Relaxed surfaces of NiFeB2 (Amm2)

Miller indices refer to the conventional cell with roughly a = 3.0 Å, b = 2.9 Å, c = 7.4 Å. A slab's termination, or an adsorbate's site, needn't be the most stable one. Unless it was free, the lattice is the bulk crystal's, which may come from another functional.

A (111) slab (32 B, 16 Fe and 16 Ni atoms), relaxed in r2SCAN with the first 32 atoms held:
64
Lattice="4.9474 0 0 0.6639 12.8647 0 0 0 20.8718" pbc="T T F"
B 2.606 1.918 5.885
B 0.294 5.115 5.886
B 2.938 8.35 5.885
B 0.626 11.548 5.886
Fe 4.272 3.182 6.018
Fe 1.956 6.409 5.984
Fe 4.604 9.615 6.018
Fe 2.288 12.841 5.984
Ni 4.125 0.61 6.4
B 0.945 1.89 6.433
Ni 1.823 3.837 6.392
B 3.565 5.112 6.405
Ni 4.457 7.042 6.4
B 1.277 8.323 6.433
Ni 2.155 10.269 6.392
B 3.897 11.544 6.405
B 0.806 0.664 7.822
B 3.459 3.867 7.826
B 1.138 7.096 7.822
B 3.791 10.299 7.826
Fe 2.536 1.926 7.966
Fe 5.177 5.163 7.981
Fe 2.868 8.358 7.966
Fe 5.509 11.595 7.981
Ni 5.025 2.591 8.403
Ni 2.718 5.794 8.395
Ni 5.357 9.023 8.403
Ni 3.05 12.226 8.395
B 4.105 0.653 8.548
B 1.797 3.866 8.545
B 4.437 7.086 8.548
B 2.129 10.298 8.545
B 1.686 2.594 9.822
B 4.317 5.829 9.828
B 2.018 9.027 9.822
B 4.648 12.261 9.828
Fe 0.763 0.664 9.971
Fe 3.405 3.889 9.977
Fe 1.095 7.097 9.971
Fe 3.736 10.321 9.977
Ni 3.261 1.324 10.376
Ni 0.957 4.519 10.373
Ni 3.593 7.756 10.376
Ni 1.289 10.952 10.373
B 4.996 2.575 10.606
B 2.691 5.792 10.607
B 5.328 9.007 10.606
B 3.023 12.225 10.607
B 4.906 1.335 12.024
Fe 1.694 2.652 11.962
B 2.589 4.553 12.017
Fe 4.328 5.857 11.972
B 5.238 7.767 12.024
Fe 2.026 9.084 11.962
B 2.921 10.985 12.017
Fe 4.66 12.289 11.972
Ni 1.545 0.048 12.331
Ni 4.185 3.249 12.328
Ni 1.877 6.48 12.331
Ni 4.517 9.681 12.328
B 3.191 1.326 12.472
B 0.892 4.539 12.476
B 3.523 7.758 12.472
B 1.224 10.971 12.476

A (111) slab (32 B, 16 Fe and 16 Ni atoms), relaxed in r2SCAN with the first 32 atoms held:
64
Lattice="4.9474 0 0 0.6639 12.8647 0 0 0 20.8718" pbc="T T F"
B 3.179 1.321 5.895
B 0.879 4.536 5.893
B 3.511 7.753 5.895
B 1.211 10.968 5.893
Ni 1.532 0.043 6.057
Ni 4.173 3.242 6.059
Ni 1.864 6.475 6.057
Ni 4.505 9.675 6.059
B 4.891 1.336 6.366
Fe 1.675 2.646 6.413
B 2.573 4.556 6.373
Fe 4.308 5.851 6.406
B 5.223 7.769 6.366
Fe 2.007 9.079 6.413
B 2.905 10.988 6.373
Fe 4.64 12.283 6.406
B 4.969 2.591 7.824
B 2.661 5.811 7.822
B 5.3 9.024 7.824
B 2.992 12.244 7.822
Ni 3.249 1.316 7.967
Ni 0.942 4.519 7.975
Ni 3.581 7.749 7.967
Ni 1.273 10.952 7.975
Fe 0.759 0.652 8.404
Fe 3.401 3.888 8.389
Fe 1.091 7.084 8.404
Fe 3.733 10.321 8.389
B 1.683 2.592 8.544
B 4.309 5.821 8.548
B 2.015 9.024 8.544
B 4.641 12.254 8.548
B 4.107 0.637 9.828
B 1.787 3.864 9.834
B 4.439 7.07 9.828
B 2.118 10.296 9.834
Ni 5.026 2.58 9.958
Ni 2.708 5.782 9.977
Ni 5.358 9.013 9.958
Ni 3.04 12.214 9.977
Fe 2.528 1.926 10.385
Fe 5.156 5.14 10.383
Fe 2.86 8.358 10.385
Fe 5.488 11.572 10.383
B 0.79 0.673 10.583
B 3.439 3.878 10.571
B 1.122 7.105 10.583
B 3.771 10.31 10.571
B 0.942 1.892 11.947
B 1.274 8.325 11.947
Ni 4.115 0.601 11.976
Ni 1.816 3.831 11.99
B 3.557 5.11 11.981
Ni 4.447 7.033 11.976
Ni 2.148 10.263 11.99
B 3.889 11.542 11.981
Fe 4.269 3.177 12.355
Fe 1.952 6.406 12.398
Fe 4.601 9.609 12.355
Fe 2.284 12.839 12.398
B 2.604 1.915 12.483
B 0.287 5.109 12.487
B 2.936 8.348 12.483
B 0.619 11.541 12.487

A (111) slab with H added as an adsorbate (32 B, 16 Fe, 1 H and 16 Ni atoms, net moment 0.3 μB), relaxed in r2SCAN with the first 32 atoms held:
65
Lattice="4.9474 0 0 0.6639 12.8647 0 0 0 20.8718" pbc="T T F"
B 3.179 1.321 5.895
B 0.879 4.536 5.893
B 3.511 7.753 5.895
B 1.211 10.968 5.893
Ni 1.532 0.043 6.057
Ni 4.173 3.242 6.059
Ni 1.864 6.475 6.057
Ni 4.505 9.675 6.059
B 4.891 1.336 6.366
Fe 1.675 2.646 6.413
B 2.573 4.556 6.373
Fe 4.308 5.851 6.406
B 5.223 7.769 6.366
Fe 2.007 9.079 6.413
B 2.905 10.988 6.373
Fe 4.64 12.283 6.406
B 4.969 2.591 7.824
B 2.661 5.811 7.822
B 5.3 9.024 7.824
B 2.992 12.244 7.822
Ni 3.249 1.316 7.967
Ni 0.942 4.519 7.975
Ni 3.581 7.749 7.967
Ni 1.273 10.952 7.975
Fe 0.759 0.652 8.404
Fe 3.401 3.888 8.389
Fe 1.091 7.084 8.404
Fe 3.733 10.321 8.389
B 1.683 2.592 8.544
B 4.309 5.821 8.548
B 2.015 9.024 8.544
B 4.641 12.254 8.548
B 4.1 0.642 9.818
B 1.782 3.868 9.833
B 4.442 7.069 9.827
B 2.119 10.302 9.837
Ni 5.013 2.579 9.958
Ni 2.707 5.781 9.976
Ni 5.368 9.02 9.956
Ni 3.047 12.213 9.983
Fe 2.51 1.934 10.367
Fe 5.154 5.136 10.381
Fe 2.872 8.349 10.369
Fe 5.496 11.585 10.416
B 0.784 0.668 10.57
B 3.433 3.88 10.57
B 1.126 7.105 10.58
B 3.781 10.312 10.567
Ni 4.071 0.637 11.923
B 0.929 1.895 11.923
B 1.277 8.31 11.946
Ni 1.81 3.831 11.993
B 3.551 5.107 11.983
Ni 4.446 7.019 11.972
Ni 2.161 10.225 11.956
B 3.91 11.535 11.984
Fe 4.596 9.587 12.334
Fe 4.262 3.177 12.352
Fe 1.95 6.4 12.401
Fe 2.256 12.823 12.385
B 2.583 1.917 12.476
B 0.281 5.104 12.486
B 2.939 8.329 12.474
B 0.6 11.524 12.584
H 1.206 12.006 13.599

A (111) slab with H added as an adsorbate (32 B, 16 Fe, 1 H and 16 Ni atoms, net moment 0.4 μB), relaxed in r2SCAN with the first 32 atoms held:
65
Lattice="4.9474 0 0 0.6639 12.8647 0 0 0 20.8718" pbc="T T F"
B 2.606 1.918 5.885
B 0.294 5.115 5.886
B 2.938 8.35 5.885
B 0.626 11.548 5.886
Fe 4.272 3.182 6.018
Fe 1.956 6.409 5.984
Fe 4.604 9.615 6.018
Fe 2.288 12.841 5.984
Ni 4.125 0.61 6.4
B 0.945 1.89 6.433
Ni 1.823 3.837 6.392
B 3.565 5.112 6.405
Ni 4.457 7.042 6.4
B 1.277 8.323 6.433
Ni 2.155 10.269 6.392
B 3.897 11.544 6.405
B 0.806 0.664 7.822
B 3.459 3.867 7.826
B 1.138 7.096 7.822
B 3.791 10.299 7.826
Fe 2.536 1.926 7.966
Fe 5.177 5.163 7.981
Fe 2.868 8.358 7.966
Fe 5.509 11.595 7.981
Ni 5.025 2.591 8.403
Ni 2.718 5.794 8.395
Ni 5.357 9.023 8.403
Ni 3.05 12.226 8.395
B 4.105 0.653 8.548
B 1.797 3.866 8.545
B 4.437 7.086 8.548
B 2.129 10.298 8.545
B 1.681 2.591 9.813
B 4.323 5.825 9.848
B 2.02 9.028 9.817
B 4.649 12.259 9.825
Fe 0.762 0.66 9.967
Fe 3.398 3.887 9.985
Fe 1.1 7.095 9.962
Fe 3.738 10.322 9.973
Ni 3.256 1.318 10.369
Ni 0.948 4.503 10.393
Ni 3.597 7.767 10.368
Ni 1.292 10.951 10.369
B 4.991 2.566 10.606
B 2.686 5.795 10.601
B 5.331 9.01 10.597
B 3.022 12.224 10.601
B 4.908 1.316 12.018
Fe 1.69 2.625 11.97
B 2.562 4.563 11.986
Fe 4.338 5.852 11.964
B 5.238 7.777 11.99
Fe 2.039 9.095 11.96
B 2.928 10.986 12.014
Fe 4.664 12.284 11.964
Ni 1.547 0.041 12.327
Ni 4.155 3.216 12.322
Ni 1.901 6.526 12.307
Ni 4.527 9.687 12.321
B 3.199 1.313 12.477
B 0.915 4.562 12.505
B 3.536 7.76 12.475
B 1.23 10.976 12.474
H 4.952 4.805 13.378

A (111) slab with H added as an adsorbate (32 B, 16 Fe, 1 H and 16 Ni atoms, net moment 0.2 μB), relaxed in r2SCAN with the first 32 atoms held:
65
Lattice="4.9474 0 0 0.6639 12.8647 0 0 0 20.8718" pbc="T T F"
B 2.606 1.918 5.885
B 0.294 5.115 5.886
B 2.938 8.35 5.885
B 0.626 11.548 5.886
Fe 4.272 3.182 6.018
Fe 1.956 6.409 5.984
Fe 4.604 9.615 6.018
Fe 2.288 12.841 5.984
Ni 4.125 0.61 6.4
B 0.945 1.89 6.433
Ni 1.823 3.837 6.392
B 3.565 5.112 6.405
Ni 4.457 7.042 6.4
B 1.277 8.323 6.433
Ni 2.155 10.269 6.392
B 3.897 11.544 6.405
B 0.806 0.664 7.822
B 3.459 3.867 7.826
B 1.138 7.096 7.822
B 3.791 10.299 7.826
Fe 2.536 1.926 7.966
Fe 5.177 5.163 7.981
Fe 2.868 8.358 7.966
Fe 5.509 11.595 7.981
Ni 5.025 2.591 8.403
Ni 2.718 5.794 8.395
Ni 5.357 9.023 8.403
Ni 3.05 12.226 8.395
B 4.105 0.653 8.548
B 1.797 3.866 8.545
B 4.437 7.086 8.548
B 2.129 10.298 8.545
B 4.318 5.83 9.824
B 2.017 9.025 9.82
B 4.645 12.259 9.822
B 1.702 2.594 9.851
Fe 0.759 0.661 9.975
Fe 3.41 3.892 9.96
Fe 1.097 7.102 9.967
Fe 3.733 10.32 9.976
Ni 3.258 1.311 10.391
Ni 0.96 4.535 10.358
Ni 3.593 7.756 10.371
Ni 1.282 10.944 10.367
B 4.995 2.575 10.594
B 2.691 5.792 10.598
B 5.325 9.004 10.603
B 3.014 12.22 10.605
Fe 1.698 2.647 11.939
B 4.879 1.342 11.984
B 2.591 4.557 12.005
Fe 4.328 5.86 11.961
B 5.238 7.76 12.02
Fe 2.023 9.076 11.961
B 2.917 10.969 12.014
Fe 4.655 12.265 11.967
Ni 1.517 0.021 12.326
Ni 4.202 3.289 12.29
Ni 1.875 6.474 12.323
Ni 4.512 9.67 12.327
B 3.219 1.353 12.492
B 0.895 4.536 12.469
B 3.523 7.747 12.467
B 1.223 10.961 12.478
H 2.255 1.522 13.337

A (111) slab with Cl added as an adsorbate (32 B, 1 Cl, 16 Fe and 16 Ni atoms, net moment 0.5 μB), relaxed in r2SCAN with the first 32 atoms held:
65
Lattice="4.9474 0 0 0.6639 12.8647 0 0 0 20.8718" pbc="T T F"
B 3.179 1.321 5.895
B 0.879 4.536 5.893
B 3.511 7.753 5.895
B 1.211 10.968 5.893
Ni 1.532 0.043 6.057
Ni 4.173 3.242 6.059
Ni 1.864 6.475 6.057
Ni 4.505 9.675 6.059
B 4.891 1.336 6.366
Fe 1.675 2.646 6.413
B 2.573 4.556 6.373
Fe 4.308 5.851 6.406
B 5.223 7.769 6.366
Fe 2.007 9.079 6.413
B 2.905 10.988 6.373
Fe 4.64 12.283 6.406
B 4.969 2.591 7.824
B 2.661 5.811 7.822
B 5.3 9.024 7.824
B 2.992 12.244 7.822
Ni 3.249 1.316 7.967
Ni 0.942 4.519 7.975
Ni 3.581 7.749 7.967
Ni 1.273 10.952 7.975
Fe 0.759 0.652 8.404
Fe 3.401 3.888 8.389
Fe 1.091 7.084 8.404
Fe 3.733 10.321 8.389
B 1.683 2.592 8.544
B 4.309 5.821 8.548
B 2.015 9.024 8.544
B 4.641 12.254 8.548
B 4.108 0.639 9.827
B 1.788 3.869 9.832
B 4.435 7.076 9.819
B 2.112 10.304 9.831
Ni 5.035 2.585 9.952
Ni 2.719 5.782 9.996
Ni 5.346 9.014 9.955
Ni 3.037 12.216 9.975
Fe 2.538 1.92 10.372
Fe 5.168 5.151 10.41
Fe 2.84 8.369 10.367
Fe 5.484 11.571 10.379
B 0.793 0.674 10.581
B 3.447 3.878 10.562
B 1.116 7.1 10.58
B 3.763 10.315 10.568
Ni 1.798 3.799 11.943
Ni 4.411 7.056 11.915
B 1.267 8.337 11.919
Ni 4.112 0.591 11.973
B 0.932 1.885 11.951
B 3.563 5.112 11.965
Ni 2.141 10.268 11.988
B 3.882 11.543 11.981
Fe 4.24 3.155 12.317
Fe 4.594 9.611 12.345
Fe 1.952 6.421 12.407
Fe 2.279 12.837 12.4
B 2.598 1.904 12.475
B 2.927 8.351 12.477
B 0.612 11.54 12.482
B 5.182 5.071 12.665
Cl 0.86 5.575 14.379

A (111) slab with Cl added as an adsorbate (32 B, 1 Cl, 16 Fe and 16 Ni atoms, net moment 0.4 μB), relaxed in r2SCAN with the first 32 atoms held:
65
Lattice="4.9474 0 0 0.6639 12.8647 0 0 0 20.8718" pbc="T T F"
B 2.606 1.918 5.885
B 0.294 5.115 5.886
B 2.938 8.35 5.885
B 0.626 11.548 5.886
Fe 4.272 3.182 6.018
Fe 1.956 6.409 5.984
Fe 4.604 9.615 6.018
Fe 2.288 12.841 5.984
Ni 4.125 0.61 6.4
B 0.945 1.89 6.433
Ni 1.823 3.837 6.392
B 3.565 5.112 6.405
Ni 4.457 7.042 6.4
B 1.277 8.323 6.433
Ni 2.155 10.269 6.392
B 3.897 11.544 6.405
B 0.806 0.664 7.822
B 3.459 3.867 7.826
B 1.138 7.096 7.822
B 3.791 10.299 7.826
Fe 2.536 1.926 7.966
Fe 5.177 5.163 7.981
Fe 2.868 8.358 7.966
Fe 5.509 11.595 7.981
Ni 5.025 2.591 8.403
Ni 2.718 5.794 8.395
Ni 5.357 9.023 8.403
Ni 3.05 12.226 8.395
B 4.105 0.653 8.548
B 1.797 3.866 8.545
B 4.437 7.086 8.548
B 2.129 10.298 8.545
B 1.687 2.594 9.818
B 4.321 5.821 9.825
B 2.009 9.027 9.812
B 4.65 12.255 9.832
Fe 0.762 0.661 9.963
Fe 3.406 3.889 9.972
Fe 1.099 7.09 9.963
Fe 3.722 10.315 9.997
Ni 3.263 1.336 10.36
Ni 0.96 4.517 10.366
Ni 3.594 7.744 10.357
Ni 1.268 10.927 10.419
B 5 2.577 10.599
B 2.692 5.793 10.599
B 5.331 8.998 10.611
B 3.02 12.228 10.597
B 4.927 1.358 12.018
Fe 1.708 2.667 11.955
B 2.6 4.557 12.007
Fe 4.34 5.855 11.963
B 5.252 7.744 11.992
Fe 2.06 9.042 11.956
B 2.917 11.011 11.973
Fe 4.686 12.334 11.958
Ni 1.582 0.101 12.314
Ni 4.199 3.265 12.322
Ni 1.888 6.473 12.33
Ni 4.523 9.69 12.321
B 3.217 1.357 12.471
B 0.907 4.549 12.472
B 3.549 7.741 12.474
B 1.305 11.071 12.669
Cl 0.751 10.505 14.353

A (111) slab with Cl added as an adsorbate (32 B, 1 Cl, 16 Fe and 16 Ni atoms, net moment 0.3 μB), relaxed in r2SCAN with the first 32 atoms held:
65
Lattice="4.9474 0 0 0.6639 12.8647 0 0 0 20.8718" pbc="T T F"
B 3.179 1.321 5.895
B 0.879 4.536 5.893
B 3.511 7.753 5.895
B 1.211 10.968 5.893
Ni 1.532 0.043 6.057
Ni 4.173 3.242 6.059
Ni 1.864 6.475 6.057
Ni 4.505 9.675 6.059
B 4.891 1.336 6.366
Fe 1.675 2.646 6.413
B 2.573 4.556 6.373
Fe 4.308 5.851 6.406
B 5.223 7.769 6.366
Fe 2.007 9.079 6.413
B 2.905 10.988 6.373
Fe 4.64 12.283 6.406
B 4.969 2.591 7.824
B 2.661 5.811 7.822
B 5.3 9.024 7.824
B 2.992 12.244 7.822
Ni 3.249 1.316 7.967
Ni 0.942 4.519 7.975
Ni 3.581 7.749 7.967
Ni 1.273 10.952 7.975
Fe 0.759 0.652 8.404
Fe 3.401 3.888 8.389
Fe 1.091 7.084 8.404
Fe 3.733 10.321 8.389
B 1.683 2.592 8.544
B 4.309 5.821 8.548
B 2.015 9.024 8.544
B 4.641 12.254 8.548
B 4.108 0.635 9.827
B 1.788 3.865 9.828
B 4.444 7.067 9.824
B 2.117 10.292 9.836
Ni 5.026 2.578 9.961
Ni 2.708 5.788 10.035
Ni 5.356 9.007 9.964
Ni 3.039 12.211 9.976
Fe 2.53 1.921 10.379
Fe 5.159 5.137 10.371
Fe 2.855 8.354 10.382
Fe 5.487 11.569 10.382
B 0.791 0.669 10.583
B 3.438 3.875 10.565
B 1.126 7.092 10.602
B 3.771 10.308 10.571
B 0.937 1.885 11.949
Ni 4.448 7.04 11.934
B 1.288 8.31 11.932
Ni 4.115 0.599 11.973
Ni 1.805 3.819 11.955
B 3.557 5.111 11.977
Ni 2.154 10.259 11.992
B 3.894 11.538 11.973
Fe 4.263 3.181 12.352
Fe 4.616 9.602 12.367
Fe 2.287 12.834 12.401
B 2.601 1.911 12.476
B 0.273 5.095 12.457
B 2.955 8.369 12.466
B 0.621 11.54 12.486
Fe 1.947 6.389 12.597
Cl 1.965 6.332 14.74
